Monoclinic Y3AgO6 from first principles

This crystal was modelled from La3AgO6 (P-1; itself a constructed crystal) by replacing La by Y.

Structure relaxed by r2SCAN in our DFT code. Also run on that structure: the hybrid HSE06 (our DFT code) and the hybrid DD-PBE0+SOC (our DFT code). Relaxed separately: PBEsol (our DFT code).

Computing times, on virtual CPUs of a shared AMD EPYC server
Method | k-points | One run
r2SCAN (our DFT code) | 7×5×4 | 39 s on 1 CPU
PBEsol (our DFT code) | 7×5×4 | 26 s on 1 CPU
rMS-RPBEl (VASP) | 7×5×4 | not given
HSE06 (our DFT code) | 4×3×3 | 44 s on 1 CPU
DD-PBE0+SOC (our DFT code) | 4×3×2 | 1.7 min on 2 CPUs
One run is the wall time to compute the 10-atom cell from scratch, at fixed geometry with those k-points, plus any analysis of its bands, orbitals and charges, which differs between methods. One run of DD-PBE0+SOC (our DFT code) leaves out the run for its permittivity. Semilocal runs correct the energies, forces and stresses of HSE06 (our DFT code) for a coarse k-mesh, and a single run's time leaves them out.

A machine-learned potential finds that this structure, once disturbed, distorts and gains at least 44 meV per atom. DD-PBE0 is a dielectric-dependent global hybrid on PBE, whose share of exact exchange is 1/ε∞. By the cell's electronic permittivity in r2SCAN, 1/ε∞ is 19.9%. The HSE06 k-mesh is coarse, which can put its gap about 0.05 eV off.

data_Y3AgO6
_symmetry_space_group_name_H-M 'P2/m'
_symmetry_Int_Tables_number 10
_cell_length_a 3.655
_cell_length_b 5.518
_cell_length_c 6.811
_cell_angle_alpha 90
_cell_angle_beta 103.35
_cell_angle_gamma 90
loop_
_atom_site_label
_atom_site_fract_x
_atom_site_fract_y
_atom_site_fract_z
O1 0.1382 0.2531 0.8233
O2 0.5 0.2531 0.5
Ag1 0 0 0
Y1 0 0 0.5
Y2 0.3873 0.5 0.2391

Ag has 4 O at 1.98 Å.

Property | Method and value
Band gap (eV) | r2SCAN gives 1.34, HSE06 gives 2.39, PBEsol gives 1.09, DD-PBE0+SOC gives 2.69
Formation energy (eV/atom) | r2SCAN gives −2.923, PBEsol gives −2.749
Volume per atom (Å³) | r2SCAN gives 13.37, PBEsol gives 13.11
Mean static permittivity | r2SCAN gives 18.6
Harmonic-mean electron mass (m_e) | r2SCAN gives 1.124, HSE06 gives 0.979, PBEsol gives 1.190
Harmonic-mean hole mass (m_e) | HSE06 gives 2.02
Mean electronic permittivity | r2SCAN gives 5.02

In r2SCAN the valence edge is mainly O p; the conduction edge is mainly O p and Ag d.

At 0 K, r2SCAN finds it unstable, with imaginary vibration at the zone centre (down to 151i cm⁻¹).